Relaxed structures: P63/mmc WSe2(0001) on P-4m2 InGaAs2(112) [zincblende (110)]

10 cells of WSe2(0001) on 2 of InGaAs2(112), with [1-100] along [1-10]; the film is strained by +2.2% and +0.9% in the plane and −0.4% along its normal. The learned potential PET-MAD placed the film on the substrate, for up to three pairs of terminations. DFT then relaxed up to 6 Å on each side of the interface, with the rest of the substrate held and the rest of the film rigid, and the same atoms of each slab alone.

The interface (44 As, 22 Ga, 22 In, 80 Se and 40 W atoms), relaxed in r2SCAN+rVV10:
208
Lattice="5.8388 0 0 0 16.6428 0 0 0 60.48" pbc="T T F"
As 4.31 1.678 6.551
As 4.31 9.999 6.551
As 4.081 6.077 6.712
As 4.081 14.399 6.712
In 5.426 3.92 7.29
In 5.426 12.241 7.29
Ga 5.42 8.002 7.356
Ga 5.42 16.324 7.356
In 2.943 1.801 8.825
In 2.943 10.122 8.825
Ga 2.927 5.968 8.902
As 1.466 7.96 8.892
Ga 2.927 14.289 8.902
As 1.466 16.282 8.892
As 1.476 3.971 9.06
As 1.476 12.292 9.06
As 4.37 5.916 10.943
As 4.37 14.237 10.943
As 4.333 1.921 11.085
Ga 5.822 3.903 11.056
In 5.821 8.094 11.061
As 4.333 10.242 11.085
Ga 5.822 12.225 11.056
In 5.821 16.416 11.061
As 1.46 3.852 13.032
As 1.46 12.174 13.032
Ga 2.919 1.857 13.115
In 2.919 6.018 13.115
Ga 2.919 10.178 13.115
In 2.919 14.339 13.115
As 1.46 8.183 13.199
As 1.46 16.505 13.199
As 4.379 1.804 15.112
As 4.379 10.125 15.112
In 0 3.969 15.195
Ga 0 8.13 15.195
In 0 12.291 15.195
Ga 0 16.451 15.195
As 4.379 6.135 15.279
As 4.379 14.456 15.279
As 1.46 8.077 17.192
As 1.46 16.398 17.192
In 2.919 1.921 17.276
Ga 2.919 6.082 17.276
In 2.919 10.242 17.276
Ga 2.919 14.403 17.276
As 1.46 4.086 17.359
As 1.46 12.408 17.359
As 4.379 6.028 19.272
As 4.379 14.35 19.272
As 4.379 2.038 19.439
Ga 0 4.033 19.356
In 0 8.194 19.356
As 4.379 10.359 19.439
Ga 0 12.354 19.356
In 0 16.515 19.356
Ga 2.919 1.985 21.436
As 1.46 3.98 21.352
In 2.919 6.145 21.436
Ga 2.919 10.306 21.436
As 1.46 12.301 21.352
In 2.919 14.467 21.436
As 1.46 8.311 21.52
As 1.46 16.632 21.52
As 4.337 1.913 23.46
In 5.818 4.066 23.489
Ga 5.832 8.264 23.496
As 4.34 10.239 23.459
In 5.821 12.392 23.492
Ga 5.831 16.581 23.5
As 4.386 6.257 23.592
As 4.378 14.576 23.602
As 1.469 8.186 25.497
As 1.459 16.502 25.51
As 1.498 4.206 25.629
Ga 2.944 6.208 25.612
As 1.485 12.521 25.645
Ga 2.937 14.529 25.629
In 2.94 2.017 25.704
In 2.946 10.344 25.704
Ga 5.449 4.174 27.14
Ga 5.439 12.476 27.166
In 5.448 8.24 27.306
In 5.438 16.554 27.327
As 4.09 6.078 27.793
As 4.079 14.381 27.816
As 4.332 2.185 27.938
As 4.308 10.486 27.968
Se 5.74 0.396 31.03
Se 2.796 2.063 31.046
Se 5.739 3.731 31.029
Se 2.806 5.381 31.038
Se 5.752 7.061 31.024
Se 2.825 8.718 31.018
Se 5.766 10.387 31.039
Se 2.824 12.056 31.021
Se 5.752 13.712 31.025
Se 2.808 15.39 31.034
W 1.836 0.4 32.695
W 4.748 2.065 32.672
W 1.835 3.728 32.695
W 4.755 5.395 32.671
W 1.849 7.058 32.679
W 4.768 8.723 32.668
W 1.862 10.387 32.679
W 4.766 12.05 32.669
W 1.85 13.715 32.68
W 4.755 15.374 32.671
Se 5.724 0.398 34.322
Se 2.817 2.064 34.338
Se 5.724 3.73 34.324
Se 2.821 5.396 34.331
Se 5.741 7.059 34.316
Se 2.833 8.721 34.323
Se 5.75 10.386 34.318
Se 2.832 12.052 34.325
Se 5.741 13.712 34.319
Se 2.822 15.376 34.332
Se 3.818 0.407 37.662
Se 0.898 2.071 37.662
Se 3.818 3.736 37.662
Se 0.898 5.4 37.662
Se 3.818 7.064 37.662
Se 0.898 8.729 37.662
Se 3.818 10.393 37.662
Se 0.898 12.057 37.662
Se 3.818 13.721 37.662
Se 0.898 15.386 37.662
W 1.875 0.408 39.312
W 4.794 2.072 39.312
W 1.875 3.736 39.312
W 4.794 5.401 39.312
W 1.875 7.065 39.312
W 4.794 8.729 39.312
W 1.875 10.393 39.312
W 4.794 12.058 39.312
W 1.875 13.722 39.312
W 4.794 15.386 39.312
Se 3.818 0.408 40.962
Se 0.898 2.072 40.962
Se 3.818 3.736 40.962
Se 0.898 5.401 40.962
Se 3.818 7.065 40.962
Se 0.898 8.729 40.962
Se 3.818 10.393 40.962
Se 0.898 12.058 40.962
Se 3.818 13.722 40.962
Se 0.898 15.386 40.962
Se 1.875 0.408 44.175
Se 4.795 2.072 44.175
Se 1.875 3.736 44.175
Se 4.795 5.401 44.175
Se 1.875 7.065 44.175
Se 4.795 8.729 44.175
Se 1.875 10.394 44.175
Se 4.795 12.058 44.175
Se 1.875 13.722 44.175
Se 4.795 15.386 44.175
W 3.818 0.407 45.824
W 0.899 2.072 45.824
W 3.818 3.736 45.824
W 0.899 5.4 45.824
W 3.818 7.064 45.824
W 0.899 8.729 45.824
W 3.818 10.393 45.824
W 0.899 12.057 45.824
W 3.818 13.722 45.824
W 0.899 15.386 45.824
Se 1.876 0.407 47.474
Se 4.795 2.071 47.474
Se 1.876 3.736 47.474
Se 4.795 5.4 47.474
Se 1.876 7.064 47.474
Se 4.795 8.728 47.474
Se 1.876 10.393 47.474
Se 4.795 12.057 47.474
Se 1.876 13.721 47.474
Se 4.795 15.386 47.474
Se 3.814 0.407 50.803
Se 0.895 2.071 50.803
Se 3.814 3.735 50.803
Se 0.895 5.399 50.803
Se 3.814 7.064 50.803
Se 0.895 8.728 50.803
Se 3.814 10.392 50.803
Se 0.895 12.056 50.803
Se 3.814 13.721 50.803
Se 0.895 15.385 50.803
W 1.871 0.408 52.446
W 4.791 2.072 52.446
W 1.871 3.736 52.446
W 4.791 5.401 52.446
W 1.871 7.065 52.446
W 4.791 8.729 52.446
W 1.871 10.393 52.446
W 4.791 12.058 52.446
W 1.871 13.722 52.446
W 4.791 15.386 52.446
Se 3.816 0.408 54.092
Se 0.897 2.072 54.092
Se 3.816 3.736 54.092
Se 0.897 5.401 54.092
Se 3.816 7.065 54.092
Se 0.897 8.729 54.092
Se 3.816 10.394 54.092
Se 0.897 12.058 54.092
Se 3.816 13.722 54.092
Se 0.897 15.386 54.092

The strained slab of P63/mmc WSe2(0001) alone (80 Se and 40 W atoms), relaxed in r2SCAN+rVV10:
120
Lattice="5.8388 0 0 0 16.6428 0 0 0 36" pbc="T T F"
Se 5.734 0.412 6.502
Se 2.815 2.076 6.502
Se 5.734 3.74 6.502
Se 2.815 5.405 6.502
Se 5.734 7.069 6.502
Se 2.815 8.733 6.502
Se 5.734 10.398 6.502
Se 2.815 12.062 6.502
Se 5.734 13.726 6.502
Se 2.815 15.39 6.502
W 1.838 0.412 8.149
W 4.757 2.076 8.149
W 1.838 3.74 8.148
W 4.757 5.405 8.148
W 1.838 7.069 8.148
W 4.757 8.733 8.148
W 1.837 10.397 8.148
W 4.757 12.062 8.148
W 1.837 13.726 8.148
W 4.757 15.39 8.149
Se 5.735 0.412 9.794
Se 2.815 2.076 9.794
Se 5.735 3.74 9.794
Se 2.815 5.404 9.794
Se 5.735 7.069 9.794
Se 2.815 8.733 9.794
Se 5.734 10.397 9.794
Se 2.815 12.062 9.794
Se 5.734 13.726 9.794
Se 2.815 15.39 9.794
Se 3.799 0.411 13.029
Se 0.879 2.075 13.029
Se 3.799 3.739 13.029
Se 0.879 5.403 13.029
Se 3.799 7.068 13.029
Se 0.879 8.732 13.029
Se 3.799 10.396 13.029
Se 0.879 12.06 13.029
Se 3.799 13.725 13.029
Se 0.879 15.389 13.029
W 1.856 0.411 14.679
W 4.775 2.075 14.679
W 1.856 3.74 14.679
W 4.775 5.404 14.679
W 1.856 7.068 14.679
W 4.775 8.733 14.679
W 1.856 10.397 14.679
W 4.775 12.061 14.679
W 1.856 13.726 14.679
W 4.775 15.39 14.679
Se 3.798 0.411 16.329
Se 0.879 2.076 16.329
Se 3.798 3.74 16.329
Se 0.879 5.404 16.329
Se 3.798 7.068 16.329
Se 0.879 8.733 16.329
Se 3.798 10.397 16.329
Se 0.879 12.061 16.329
Se 3.798 13.726 16.329
Se 0.879 15.39 16.329
Se 1.856 0.411 19.542
Se 4.776 2.076 19.542
Se 1.856 3.74 19.542
Se 4.776 5.404 19.542
Se 1.856 7.069 19.542
Se 4.776 8.733 19.542
Se 1.856 10.397 19.542
Se 4.776 12.061 19.542
Se 1.856 13.726 19.542
Se 4.776 15.39 19.542
W 3.799 0.411 21.191
W 0.88 2.075 21.191
W 3.799 3.739 21.191
W 0.88 5.404 21.191
W 3.799 7.068 21.191
W 0.88 8.732 21.191
W 3.799 10.396 21.191
W 0.88 12.061 21.191
W 3.799 13.725 21.191
W 0.88 15.389 21.191
Se 1.857 0.411 22.841
Se 4.776 2.075 22.841
Se 1.857 3.739 22.841
Se 4.776 5.403 22.841
Se 1.857 7.068 22.841
Se 4.776 8.732 22.841
Se 1.857 10.396 22.841
Se 4.776 12.06 22.841
Se 1.857 13.725 22.841
Se 4.776 15.389 22.841
Se 3.795 0.41 26.17
Se 0.876 2.074 26.17
Se 3.795 3.739 26.17
Se 0.876 5.403 26.17
Se 3.795 7.067 26.17
Se 0.876 8.732 26.17
Se 3.795 10.396 26.17
Se 0.876 12.06 26.17
Se 3.795 13.724 26.17
Se 0.876 15.389 26.17
W 1.852 0.411 27.813
W 4.772 2.076 27.813
W 1.852 3.74 27.813
W 4.772 5.404 27.813
W 1.852 7.068 27.813
W 4.772 8.733 27.813
W 1.852 10.397 27.813
W 4.772 12.061 27.813
W 1.852 13.726 27.813
W 4.772 15.39 27.813
Se 3.797 0.411 29.459
Se 0.878 2.076 29.459
Se 3.797 3.74 29.459
Se 0.878 5.404 29.459
Se 3.797 7.069 29.459
Se 0.878 8.733 29.459
Se 3.797 10.397 29.459
Se 0.878 12.061 29.459
Se 3.797 13.726 29.459
Se 0.878 15.39 29.459
